Relaxed point defects in Li3TaO4 (C2/c)

Each is one defect in a periodic cell, named by the atoms that it adds and removes. Nearby atoms may have rearranged, and its site needn't be the most stable one. Unless it was free, the lattice is the bulk crystal's, which may come from another functional.

One O vacancy (Li48O63Ta16, charge +2), loosely relaxed in HSE06:
127
Lattice="-4.2641 0 -8.2599 8.4783 -8.4937 -0.0086 -8.4783 -8.4937 0.0086" pbc="T T T"
Li -4.525 -16.202 -7.435
Ta -8.314 -7.283 -7.358
Li -2.129 -13.761 -7.311
O -4.246 -13.692 -7.324
O -4.24 -9.662 -7.309
Li -6.304 -9.505 -7.325
Li 2.131 -9.524 -7.287
O -8.504 -9.364 -7.326
O -0.006 -9.43 -7.333
O -8.492 -5.417 -7.275
O -0.002 -5.422 -7.282
Li -2.093 -5.262 -7.319
O -4.233 -5.154 -7.344
O -4.257 -1.15 -7.268
Li -8.701 -11.911 -7.212
Li -0.23 -11.882 -7.232
O -2.25 -11.689 -7.171
Ta -4.12 -11.532 -7.249
Li -4.422 -7.629 -7.237
O -6.471 -7.414 -7.189
Ta 0.118 -7.292 -7.231
O -2.246 -3.165 -7.153
Ta -4.115 -3.04 -7.238
Li -6.35 -13.808 -7.117
O -6.229 -11.691 -7.13
Li -10.654 -9.511 -7.135
Li -2.145 -9.546 -7.134
O -1.983 -7.449 -7.118
O 2.004 -7.45 -7.109
Li -6.343 -5.282 -7.131
O -6.235 -3.192 -7.118
O -10.476 -7.43 -7.041
O -4.379 -11.66 -5.275
Li -8.403 -9.622 -5.257
Li -0.073 -9.599 -5.269
O -0.128 -7.466 -5.258
Li -4.247 -5.3 -5.254
O -4.392 -3.197 -5.265
Li -4.209 -13.573 -5.209
Li -1.968 -11.821 -5.17
O 0.086 -11.683 -5.229
Ta 1.964 -11.551 -5.165
Ta -6.503 -11.548 -5.17
Li -6.148 -7.625 -5.164
O -8.496 -7.386 -5.205
O -4.137 -7.437 -5.227
Ta -2.269 -7.308 -5.155
Li -1.948 -3.46 -5.178
O 0.095 -3.173 -5.235
Ta -1.869 -15.786 -5.104
O -2.268 -13.967 -5.099
Li 0.044 -13.651 -5.093
O -6.387 -9.666 -5.117
O 2.105 -9.671 -5.094
Li -4.298 -9.512 -5.079
O -2.146 -9.432 -5.054
Li 1.846 -7.727 -5.1
O -2.132 -5.431 -5.103
Li -0.07 -5.252 -5.075
O -6.386 -5.167 -5.056
O 2.119 -5.172 -5.082
O -2.349 -0.758 -5.06
Li 4.152 -9.731 -5.016
O -2.187 -16.012 -3.193
O -6.341 -11.817 -3.213
O 2.125 -11.822 -3.205
Li -4.197 -11.717 -3.19
O -2.124 -11.576 -3.156
O -2.111 -7.578 -3.199
O 2.158 -7.329 -3.211
Li -4.208 -3.274 -3.169
O -2.138 -3.048 -3.212
O -4.344 -13.823 -3.064
Li -2.343 -13.607 -3.081
Ta -1.988 -9.702 -3.092
O -8.642 -9.513 -3.098
Li -6.495 -9.37 -3.115
Li 1.938 -9.382 -3.083
Li 0.014 -7.494 -3.144
O -6.334 -7.325 -3.148
Ta -6.219 -5.443 -3.086
Ta 2.251 -5.446 -3.123
Li -2.318 -5.121 -3.102
Ta -2.041 -1.191 -3.078
O 0.127 -13.805 -3
Li -0.004 -11.686 -3.005
O -4.123 -9.555 -2.98
O -0.118 -9.562 -3.026
O 4.339 -9.506 -2.987
Li -8.308 -7.521 -3.004
Li -4.242 -7.445 -3.031
O -4.347 -5.301 -3.04
O 0.14 -5.292 -3.009
Li -0.008 -3.187 -3.046
Li 4.251 -7.387 -2.803
O 6.214 -9.547 -1.158
Li -2.07 -7.438 -1.179
O 1.99 -5.302 -1.158
O -2.022 -13.813 -1.085
O 1.976 -13.805 -1.141
Li 2.107 -11.705 -1.128
O 2.212 -9.552 -1.085
O -6.258 -9.54 -1.091
O -2.284 -9.543 -1.13
Li 6.343 -7.42 -1.128
O -2.007 -5.29 -1.105
Li -4.045 -5.068 -1.051
Li 2.102 -3.207 -1.14
Li 0.186 -0.938 -1.07
O -0.022 -15.827 -1.009
Ta -0.15 -13.929 -1.036
O -4.27 -11.582 -0.954
O 4.222 -11.572 -0.985
Ta -4.387 -9.724 -1.033
Ta 4.073 -9.702 -1.012
Li 0.195 -9.344 -1.04
Li -6.437 -7.49 -0.982
O -4.244 -7.536 -0.971
O -0.014 -7.307 -0.985
Ta -0.134 -5.426 -1.043
Li 4.411 -5.104 -1.026
O -0.017 -11.832 -0.939
Li -2.177 -11.748 -0.936
O 4.236 -7.568 -0.914
Li 2.046 -7.478 -0.923
O -0.009 -3.294 -0.939
Li -2.178 -3.244 -0.911

One O vacancy (Li48O63Ta16, charge +1, atomic moments summing to 0.4 μB), loosely relaxed in HSE06:
127
Lattice="-4.2641 0 -8.2599 8.4783 -8.4937 -0.0086 -8.4783 -8.4937 0.0086" pbc="T T T"
Li -4.42 -16.139 -7.309
Li -2.113 -13.761 -7.33
O -4.248 -13.674 -7.334
O -4.242 -9.661 -7.302
Li -6.323 -9.498 -7.327
Li 2.162 -9.496 -7.309
O -8.494 -9.402 -7.338
O -0.002 -9.425 -7.336
Ta -8.348 -7.291 -7.29
O -8.484 -5.416 -7.277
O -0.001 -5.418 -7.292
Li -2.085 -5.254 -7.321
O -4.236 -5.163 -7.337
O -4.24 -1.159 -7.271
Li -8.693 -11.884 -7.221
Li -0.223 -11.887 -7.231
O -2.248 -11.681 -7.172
Ta -4.121 -11.532 -7.245
Li -4.446 -7.633 -7.233
O -6.482 -7.424 -7.179
Ta 0.121 -7.29 -7.239
O -2.24 -3.179 -7.163
Ta -4.111 -3.044 -7.234
Li -6.359 -13.8 -7.123
O -6.236 -11.685 -7.127
Li -10.631 -9.511 -7.117
Li -2.136 -9.545 -7.139
O -10.471 -7.418 -7.096
O -1.982 -7.445 -7.121
O 2.003 -7.437 -7.135
Li -6.361 -5.296 -7.133
O -6.23 -3.191 -7.12
O -4.386 -11.674 -5.275
Li -8.482 -9.574 -5.257
Li -0.05 -9.58 -5.268
O -8.599 -7.46 -5.262
O -0.123 -7.456 -5.266
Li -4.25 -5.299 -5.259
O -4.386 -3.189 -5.265
Li -4.241 -13.647 -5.243
Li -1.96 -11.836 -5.169
O 0.092 -11.683 -5.231
Ta -6.514 -11.539 -5.168
Ta 1.969 -11.543 -5.169
Li -6.171 -7.635 -5.168
O -4.139 -7.435 -5.228
Ta -2.268 -7.304 -5.161
Li -1.943 -3.42 -5.171
O 0.089 -3.178 -5.231
Ta -2.074 -15.757 -5.109
O -2.211 -13.906 -5.091
Li 0.001 -13.689 -5.088
O -6.388 -9.663 -5.106
O 2.1 -9.667 -5.1
Li 4.193 -9.626 -5.058
Li -4.301 -9.506 -5.073
O -2.14 -9.425 -5.057
Li 1.942 -7.689 -5.124
O -2.133 -5.428 -5.104
O -6.389 -5.166 -5.057
Li -0.07 -5.248 -5.075
O 2.107 -5.168 -5.073
O -2.196 -0.879 -5.044
O -2.188 -16.032 -3.198
O -6.351 -11.814 -3.208
O 2.127 -11.819 -3.209
Li -4.201 -11.717 -3.189
O -2.121 -11.569 -3.157
O -2.108 -7.572 -3.204
Li 0.026 -7.491 -3.157
O -6.35 -7.322 -3.158
O 2.147 -7.326 -3.191
Li -4.203 -3.261 -3.178
O -2.121 -3.078 -3.169
Li -2.345 -13.581 -3.077
Ta -1.985 -9.693 -3.091
Li -6.538 -9.361 -3.102
Li 1.94 -9.375 -3.089
Li -8.355 -7.507 -3.094
Ta -6.22 -5.444 -3.094
Ta 2.25 -5.443 -3.116
Li -2.314 -5.122 -3.098
Ta -2.014 -1.216 -3.092
O -4.351 -13.806 -3.048
O 0.128 -13.802 -3.001
Li -0.004 -11.686 -3.01
O -0.113 -9.558 -3.03
O -8.618 -9.528 -3.042
O -4.114 -9.548 -2.992
O 4.359 -9.538 -2.994
Li -4.243 -7.446 -3.017
O -4.35 -5.307 -3.037
O 0.136 -5.297 -2.999
Li 0.003 -3.194 -3.016
Li 4.233 -7.418 -2.868
O 1.987 -5.302 -1.151
O -2.023 -13.804 -1.092
O 1.973 -13.797 -1.145
Li 2.11 -11.696 -1.13
O 2.224 -9.554 -1.092
O -6.26 -9.547 -1.096
O -2.271 -9.544 -1.135
O 6.216 -9.546 -1.145
Li -2.101 -7.441 -1.142
Li 6.357 -7.442 -1.117
O -2.01 -5.303 -1.096
Li 2.108 -3.199 -1.134
O -0.021 -15.817 -0.988
Ta -0.151 -13.929 -1.039
O -4.265 -11.574 -0.97
O 4.223 -11.578 -0.976
Ta -4.387 -9.706 -1.034
Ta 4.096 -9.704 -1.021
Li 0.197 -9.348 -1.038
O -0.011 -7.316 -0.977
Ta -0.135 -5.439 -1.035
Li -4.044 -5.092 -1.041
Li 4.415 -5.097 -1.032
Li 0.182 -0.885 -1.046
O -0.017 -11.821 -0.937
Li -2.18 -11.735 -0.937
O -4.251 -7.553 -0.946
O 4.233 -7.567 -0.926
Li -6.423 -7.485 -0.948
Li 2.057 -7.486 -0.93
O -0.008 -3.308 -0.932
Li -2.172 -3.246 -0.921

One O vacancy (Li48O63Ta16), loosely relaxed in HSE06:
127
Lattice="-4.2641 0 -8.2599 8.4783 -8.4937 -0.0086 -8.4783 -8.4937 0.0086" pbc="T T T"
Li -2.1 -13.78 -7.319
O -4.258 -13.659 -7.346
O -4.24 -9.664 -7.301
Li -6.318 -9.501 -7.335
Li 2.17 -9.488 -7.324
O -8.483 -9.427 -7.334
O -0.003 -9.419 -7.331
O -8.472 -5.427 -7.26
O -0.003 -5.417 -7.296
Li -2.083 -5.252 -7.321
O -4.239 -5.171 -7.335
O -4.243 -1.169 -7.294
Li -4.401 -16.119 -7.218
Li -8.689 -11.859 -7.227
Li -0.214 -11.903 -7.225
O -2.246 -11.685 -7.169
Ta -4.118 -11.54 -7.243
Li -4.449 -7.635 -7.235
O -6.454 -7.433 -7.212
O 2 -7.431 -7.16
Ta -8.336 -7.308 -7.206
Ta 0.123 -7.293 -7.239
O -2.241 -3.185 -7.165
Ta -4.112 -3.046 -7.233
Li -6.366 -13.797 -7.134
O -6.239 -11.685 -7.126
Li -10.628 -9.507 -7.107
Li -2.134 -9.547 -7.141
O -10.463 -7.42 -7.088
O -1.99 -7.444 -7.124
Li -6.367 -5.305 -7.137
O -6.232 -3.195 -7.119
Li -4.292 -13.727 -5.27
O -4.391 -11.688 -5.276
Li -0.03 -9.56 -5.262
Li -8.495 -9.548 -5.253
O -8.516 -7.509 -5.275
O -0.135 -7.447 -5.27
Li -4.256 -5.3 -5.259
O -4.386 -3.194 -5.268
Li -1.962 -11.862 -5.167
O 0.095 -11.689 -5.227
Ta -6.515 -11.538 -5.165
Ta 1.971 -11.542 -5.169
Li -6.208 -7.639 -5.175
O -4.144 -7.434 -5.23
Ta -2.273 -7.3 -5.163
Li -1.943 -3.397 -5.169
O 0.09 -3.183 -5.231
Ta -2.246 -15.757 -5.122
O -2.221 -13.904 -5.094
Li -0.024 -13.736 -5.086
O -6.375 -9.667 -5.099
O 2.091 -9.665 -5.104
Li -4.306 -9.502 -5.072
Li 4.199 -9.512 -5.079
O -2.142 -9.418 -5.062
Li 2.134 -7.652 -5.149
O -2.139 -5.422 -5.104
O -6.38 -5.171 -5.056
Li -0.069 -5.25 -5.077
O 2.093 -5.168 -5.066
O -2.154 -0.902 -5.047
O -2.17 -16.042 -3.205
O -6.36 -11.812 -3.204
O 2.13 -11.817 -3.209
Li -4.206 -11.714 -3.178
O -2.119 -11.567 -3.163
O -2.11 -7.57 -3.207
Li -8.39 -7.497 -3.185
Li 0.039 -7.488 -3.177
O -6.345 -7.321 -3.153
O 2.128 -7.32 -3.171
Li -4.2 -3.246 -3.182
O -2.116 -3.079 -3.161
Li -2.356 -13.585 -3.085
Ta -1.987 -9.692 -3.097
Li -6.555 -9.355 -3.094
Li 1.938 -9.367 -3.095
Ta -6.221 -5.447 -3.094
Ta 2.25 -5.439 -3.104
Li -2.316 -5.114 -3.095
Ta -2.004 -1.209 -3.105
O -4.363 -13.783 -3.016
O 0.132 -13.794 -3.006
Li -0.002 -11.687 -3.016
O -0.113 -9.554 -3.04
O 4.362 -9.562 -2.989
O -8.61 -9.539 -3.021
O -4.108 -9.543 -2.995
Li -4.24 -7.444 -2.999
O -4.348 -5.307 -3.031
O 0.13 -5.294 -2.995
Li 0.002 -3.189 -3.004
Li 4.211 -7.44 -2.946
O -2.022 -13.799 -1.1
O 1.976 -13.792 -1.143
Li 2.114 -11.695 -1.128
O 2.227 -9.557 -1.093
O -6.264 -9.549 -1.093
O -2.26 -9.55 -1.141
O 6.213 -9.541 -1.144
Li -2.129 -7.444 -1.11
Li 6.354 -7.444 -1.124
O -2.015 -5.305 -1.095
O 1.977 -5.296 -1.142
Li 2.113 -3.188 -1.129
O -0.019 -15.812 -0.975
Ta -0.148 -13.936 -1.044
O -4.262 -11.561 -0.971
O 4.223 -11.58 -0.962
Ta -4.392 -9.68 -1.031
Ta 4.1 -9.706 -1.023
Li 0.192 -9.355 -1.042
O -0.006 -7.321 -0.981
Ta -0.141 -5.444 -1.031
Li -4.049 -5.122 -1.019
Li 4.415 -5.088 -1.03
Li 0.178 -0.856 -1.039
O -0.015 -11.812 -0.941
Li -2.186 -11.726 -0.942
O -4.252 -7.575 -0.926
O 4.224 -7.571 -0.932
Li -6.402 -7.477 -0.921
Li 2.062 -7.49 -0.938
O -0.013 -3.32 -0.931
Li -2.174 -3.245 -0.93

One O vacancy (Li48O63Ta16, charge -1, atomic moments summing to 0.4 μB), loosely relaxed in HSE06:
127
Lattice="-4.2641 0 -8.2599 8.4783 -8.4937 -0.0086 -8.4783 -8.4937 0.0086" pbc="T T T"
Li -4.232 -16.146 -7.329
O -4.244 -13.659 -7.344
Li -2.121 -13.733 -7.342
O -4.255 -9.649 -7.284
Li 2.187 -9.477 -7.328
O -8.552 -9.437 -7.307
Li -6.381 -9.405 -7.288
O 0 -9.412 -7.339
O -10.658 -7.495 -7.286
Ta 0.132 -7.286 -7.252
O -8.532 -5.408 -7.269
O 0.006 -5.413 -7.299
Li -2.077 -5.255 -7.324
O -4.244 -5.183 -7.341
O -4.245 -1.19 -7.301
Li -0.218 -11.907 -7.239
Li -8.688 -11.836 -7.234
O -2.255 -11.662 -7.172
Ta -4.13 -11.519 -7.241
Li -10.647 -9.564 -7.151
Li -4.583 -7.612 -7.199
O -6.535 -7.437 -7.168
O 2.007 -7.431 -7.154
O -2.252 -3.201 -7.168
Ta -4.126 -3.073 -7.245
Li -6.337 -13.812 -7.121
O -6.235 -11.701 -7.114
Li -2.136 -9.535 -7.144
O -1.971 -7.44 -7.125
Ta -8.569 -7.295 -7.115
Li -6.441 -5.428 -7.127
O -6.236 -3.201 -7.124
Ta -2.002 -15.781 -5.278
O -4.379 -11.693 -5.27
Li -0.05 -9.565 -5.269
O -0.114 -7.448 -5.275
Li -4.266 -5.313 -5.261
O -4.388 -3.195 -5.273
Li -4.182 -13.695 -5.235
Li -1.962 -11.865 -5.166
O 0.091 -11.67 -5.235
Ta -6.501 -11.563 -5.154
Ta 1.967 -11.543 -5.176
Li -8.455 -9.575 -5.223
Li -6.363 -7.617 -5.208
O -4.137 -7.422 -5.225
Ta -2.275 -7.301 -5.165
Li -1.945 -3.374 -5.152
O 0.101 -3.204 -5.224
O -2.173 -13.916 -5.114
Li -0.029 -13.701 -5.071
O -6.374 -9.692 -5.082
O 2.101 -9.662 -5.114
Li 4.22 -9.596 -5.068
Li -4.33 -9.473 -5.056
O -2.137 -9.412 -5.065
Li 2.007 -7.669 -5.146
O -8.426 -7.527 -5.087
O -2.131 -5.423 -5.106
Li -0.073 -5.254 -5.073
O 2.117 -5.193 -5.065
O -2.158 -0.903 -5.075
O -6.391 -5.158 -5.048
O -6.335 -11.847 -3.2
O 2.131 -11.794 -3.215
O -2.111 -11.56 -3.171
O -2.102 -7.571 -3.215
Li 0.017 -7.494 -3.165
O 2.134 -7.339 -3.189
Li -4.169 -3.235 -3.183
O -2.13 -3.048 -3.17
O -2.079 -16.089 -3.142
Li -2.309 -13.655 -3.119
Li -4.184 -11.71 -3.143
Ta -1.993 -9.683 -3.087
Li 1.955 -9.368 -3.094
Li -6.555 -9.341 -3.104
Li -8.444 -7.5 -3.136
O -6.332 -7.306 -3.119
Ta 2.273 -5.466 -3.104
Ta -6.22 -5.438 -3.09
Li -2.329 -5.084 -3.103
Ta -1.981 -1.135 -3.102
O -4.333 -13.818 -3.033
O 0.131 -13.756 -2.999
Li -0.006 -11.669 -3.01
O -8.58 -9.594 -3.019
O -4.101 -9.547 -3
O -0.113 -9.549 -3.036
O 4.359 -9.536 -2.999
Li -4.234 -7.436 -2.979
O -4.347 -5.291 -3.035
O 0.142 -5.314 -2.998
Li -0.033 -3.184 -3.008
Li 4.391 -7.408 -2.947
O -2.02 -13.785 -1.093
O 1.97 -13.755 -1.147
Li 2.112 -11.677 -1.133
O -6.271 -9.589 -1.125
O -2.258 -9.561 -1.132
O 6.213 -9.561 -1.134
O 2.226 -9.546 -1.089
Li 6.388 -7.451 -1.14
O -2.021 -5.306 -1.107
O 1.984 -5.321 -1.147
Li 2.142 -3.188 -1.145
Li 0.208 -0.889 -1.055
O -0.03 -15.802 -1.012
Ta -0.148 -13.924 -1.044
O 4.215 -11.57 -0.974
O -4.249 -11.548 -0.97
Ta 4.104 -9.697 -1.036
Ta -4.395 -9.636 -1.018
Li 0.17 -9.338 -1.029
O -4.262 -7.601 -0.957
Li -6.381 -7.491 -0.977
O -0.011 -7.329 -0.969
Ta -0.155 -5.461 -1.039
Li -4.051 -5.163 -1.003
Li 4.445 -5.06 -1.03
Li -2.181 -3.236 -0.973
O -0.022 -11.793 -0.932
Li -2.2 -11.705 -0.932
O 4.24 -7.566 -0.938
Li 2.059 -7.494 -0.927
Li -2.221 -7.443 -0.949
O -0.013 -3.337 -0.94

One O vacancy (Li48O63Ta16, charge -2), loosely relaxed in HSE06:
127
Lattice="-4.2641 0 -8.2599 8.4783 -8.4937 -0.0086 -8.4783 -8.4937 0.0086" pbc="T T T"
O -4.252 -13.644 -7.359
Li -2.115 -13.753 -7.339
O -4.256 -9.653 -7.283
Li 2.202 -9.463 -7.338
O -8.546 -9.447 -7.312
Li -6.38 -9.405 -7.289
O -0.004 -9.41 -7.332
O -10.63 -7.482 -7.297
O -8.52 -5.416 -7.264
O -0.001 -5.414 -7.297
Li -2.08 -5.256 -7.324
O -4.249 -5.193 -7.337
O -4.242 -1.201 -7.321
Li -4.19 -16.112 -7.221
Li -0.213 -11.914 -7.235
Li -8.691 -11.827 -7.235
O -2.255 -11.664 -7.17
Ta -4.13 -11.527 -7.239
Li -4.582 -7.615 -7.199
O -6.525 -7.442 -7.171
O 2 -7.423 -7.184
Ta 0.131 -7.292 -7.241
O -2.25 -3.207 -7.17
Ta -4.125 -3.074 -7.241
Li -6.346 -13.813 -7.131
O -6.241 -11.702 -7.116
Li -10.654 -9.543 -7.134
Li -2.135 -9.536 -7.148
O -1.989 -7.439 -7.126
Ta -8.57 -7.309 -7.092
Li -6.45 -5.441 -7.124
O -6.237 -3.203 -7.123
Ta -2.08 -15.755 -5.252
Li -4.218 -13.803 -5.265
O -4.385 -11.705 -5.273
Li -0.028 -9.546 -5.262
O -0.14 -7.441 -5.274
Li -4.274 -5.311 -5.261
O -4.388 -3.207 -5.274
Li -1.963 -11.88 -5.164
O 0.096 -11.672 -5.234
Ta -6.503 -11.569 -5.153
Ta 1.975 -11.53 -5.176
Li -8.468 -9.568 -5.217
Li -6.376 -7.631 -5.212
Li 2.255 -7.64 -5.177
O -4.147 -7.425 -5.218
Ta -2.28 -7.298 -5.168
O 0.099 -3.206 -5.226
O -2.172 -13.895 -5.102
Li -0.037 -13.723 -5.076
O -6.367 -9.698 -5.078
O 2.094 -9.657 -5.119
Li -4.333 -9.48 -5.059
O -2.145 -9.413 -5.066
Li 4.268 -9.444 -5.102
O -8.404 -7.57 -5.105
O -2.142 -5.419 -5.103
Li -0.072 -5.255 -5.074
O 2.1 -5.189 -5.059
Li -1.944 -3.347 -5.148
O -2.093 -0.947 -5.068
O -6.388 -5.16 -5.045
O -6.348 -11.842 -3.196
O 2.132 -11.792 -3.215
O -2.112 -11.56 -3.17
O -2.11 -7.572 -3.215
Li -8.46 -7.505 -3.167
Li 0.03 -7.492 -3.182
O 2.114 -7.335 -3.17
Li -4.168 -3.22 -3.191
O -2.127 -3.059 -3.151
O -2.078 -16.099 -3.134
Li -2.335 -13.644 -3.118
Li -4.193 -11.715 -3.144
Ta -1.995 -9.682 -3.089
Li 1.959 -9.354 -3.105
Li -6.57 -9.344 -3.1
Li 4.38 -7.429 -3.082
O -6.333 -7.305 -3.111
Ta 2.268 -5.468 -3.094
Ta -6.221 -5.437 -3.093
Li -2.329 -5.079 -3.098
Ta -1.976 -1.14 -3.118
O -4.348 -13.792 -3
O 0.134 -13.755 -3.004
Li -0.004 -11.67 -3.016
O -8.573 -9.6 -2.992
O -4.102 -9.551 -3.004
O 4.366 -9.56 -2.995
O -0.114 -9.548 -3.042
Li -4.239 -7.439 -2.98
O -4.348 -5.29 -3.032
O 0.132 -5.311 -2.993
Li -0.031 -3.183 -2.994
O -2.022 -13.779 -1.1
O 1.968 -13.751 -1.148
Li 2.116 -11.672 -1.132
O -6.274 -9.588 -1.125
O -2.255 -9.562 -1.135
O 6.211 -9.56 -1.127
O 2.228 -9.549 -1.092
Li 6.372 -7.454 -1.141
O -2.028 -5.312 -1.102
O 1.974 -5.316 -1.14
Li 2.137 -3.185 -1.14
O -0.029 -15.795 -1.01
Ta -0.151 -13.927 -1.048
O 4.213 -11.569 -0.961
O -4.251 -11.546 -0.97
Ta 4.113 -9.691 -1.038
Ta -4.4 -9.631 -1.018
Li 0.174 -9.348 -1.031
O -4.265 -7.607 -0.963
Li -6.385 -7.489 -0.969
O -0.013 -7.336 -0.97
Ta -0.16 -5.468 -1.036
Li -4.056 -5.171 -0.992
Li 4.436 -5.067 -1.025
Li -2.183 -3.231 -0.973
Li 0.195 -0.86 -1.04
O -0.022 -11.784 -0.938
Li -2.204 -11.703 -0.934
O 4.226 -7.568 -0.934
Li 2.067 -7.497 -0.937
Li -2.232 -7.445 -0.935
O -0.017 -3.35 -0.936

One interstitial H atom (HLi48O64Ta16, charge +1), loosely relaxed in r2SCAN:
129
Lattice="-4.2641 0 -8.2599 8.4783 -8.4937 -0.0086 -8.4783 -8.4937 0.0086" pbc="T T T"
O -0.195 -5.416 -7.469
Li -2.087 -13.756 -7.302
O -4.241 -13.682 -7.326
O -4.258 -9.661 -7.271
Li -6.334 -9.492 -7.322
Li 2.123 -9.489 -7.329
O -8.496 -9.441 -7.326
O -0.037 -9.402 -7.332
Ta 0.074 -7.303 -7.266
O -8.498 -5.421 -7.271
O -4.25 -5.191 -7.309
O -4.268 -1.147 -7.292
Li -4.434 -16.105 -7.227
Li -6.337 -13.795 -7.176
Li -8.72 -11.872 -7.245
Li -0.212 -11.885 -7.231
O -2.239 -11.68 -7.165
Ta -4.114 -11.54 -7.226
Li -4.426 -7.64 -7.213
O -6.483 -7.435 -7.173
O 1.956 -7.382 -7.203
Ta -8.361 -7.305 -7.225
O -2.265 -3.181 -7.153
Ta -4.152 -3.023 -7.222
O -6.259 -11.706 -7.133
Li -2.146 -9.554 -7.128
Li -10.617 -9.546 -7.131
O -10.496 -7.459 -7.12
O -2.065 -7.453 -7.116
Li -6.41 -5.304 -7.094
O -6.262 -3.2 -7.132
Li -2.23 -5.186 -6.994
Li -4.215 -13.792 -5.283
O -4.406 -11.7 -5.26
Li -0.032 -9.537 -5.259
O -8.632 -7.455 -5.256
O -0.159 -7.388 -5.287
O -4.401 -3.185 -5.259
Ta -2.289 -15.805 -5.16
Li -1.949 -11.875 -5.167
O 0.066 -11.679 -5.227
Ta -6.53 -11.52 -5.177
Ta 1.944 -11.53 -5.173
Li -8.524 -9.542 -5.248
Li -6.214 -7.62 -5.163
Li 2.257 -7.638 -5.203
O -4.178 -7.438 -5.195
O 4.309 -7.438 -5.228
Li -4.294 -5.298 -5.217
O 0.071 -3.223 -5.229
O -2.152 -13.917 -5.113
Li -0.077 -13.755 -5.093
O -6.411 -9.652 -5.11
O 2.067 -9.647 -5.129
Li -4.318 -9.502 -5.071
Li 4.155 -9.498 -5.066
O -2.149 -9.421 -5.062
Ta -2.297 -7.314 -5.142
O -2.17 -5.412 -5.073
O -6.398 -5.18 -5.065
O 2.091 -5.219 -5.112
Li -1.98 -3.315 -5.139
O -2.155 -0.955 -5.056
Li -0.132 -5.251 -5.021
O -2.123 -16.064 -3.193
O -6.356 -11.841 -3.215
O 2.108 -11.804 -3.21
Li -4.197 -11.73 -3.198
O -2.113 -11.586 -3.156
O -2.115 -7.565 -3.184
Li -8.445 -7.494 -3.182
Li 0.037 -7.498 -3.159
O 2.117 -7.342 -3.161
Ta 2.27 -5.469 -3.216
Li -4.217 -3.235 -3.183
Li -2.232 -13.617 -3.124
Ta -1.983 -9.703 -3.094
Li -6.56 -9.351 -3.093
Li 1.918 -9.381 -3.11
O -6.367 -7.336 -3.148
Ta -6.242 -5.454 -3.108
Li -2.385 -5.111 -3.096
O -2.117 -3.096 -3.134
Ta -1.983 -1.207 -3.085
O -4.342 -13.814 -3.035
O 0.112 -13.795 -3.007
Li -0.004 -11.693 -3.012
O -8.584 -9.57 -3.03
O -4.117 -9.551 -3.002
O -0.108 -9.556 -3.049
O 4.348 -9.568 -3.006
Li -4.261 -7.453 -3.005
Li 4.235 -7.46 -3.004
O -4.362 -5.31 -3.044
Li -0.001 -3.203 -2.994
O 0.201 -5.299 -2.926
Li 2.084 -3.152 -1.154
O -2.005 -13.796 -1.09
O 1.989 -13.794 -1.137
Li -3.859 -13.519 -1.128
Li 2.096 -11.694 -1.131
O -6.275 -9.573 -1.089
O -2.249 -9.557 -1.129
O 2.187 -9.581 -1.095
O 6.208 -9.553 -1.133
Li -2.15 -7.478 -1.114
Li 6.346 -7.445 -1.128
O -2.06 -5.334 -1.078
O 2.056 -5.295 -1.088
O -0.018 -15.831 -0.978
Ta -0.126 -13.95 -1.034
O -4.256 -11.582 -0.996
O 4.207 -11.591 -0.975
Ta -4.39 -9.699 -1.033
Ta 4.071 -9.709 -1.042
Li 0.146 -9.405 -1.033
Li 2 -7.592 -0.965
O 4.181 -7.594 -0.967
O -0.016 -7.33 -0.97
Ta -0.218 -5.454 -0.99
Li -4.132 -5.13 -1.02
Li 0.174 -0.85 -1.037
O -0.014 -11.804 -0.93
Li -2.133 -11.695 -0.944
O -4.267 -7.572 -0.933
Li -6.414 -7.497 -0.941
O -0.013 -3.345 -0.93
Li -2.214 -3.231 -0.94
H 2.808 -5.412 -0.466
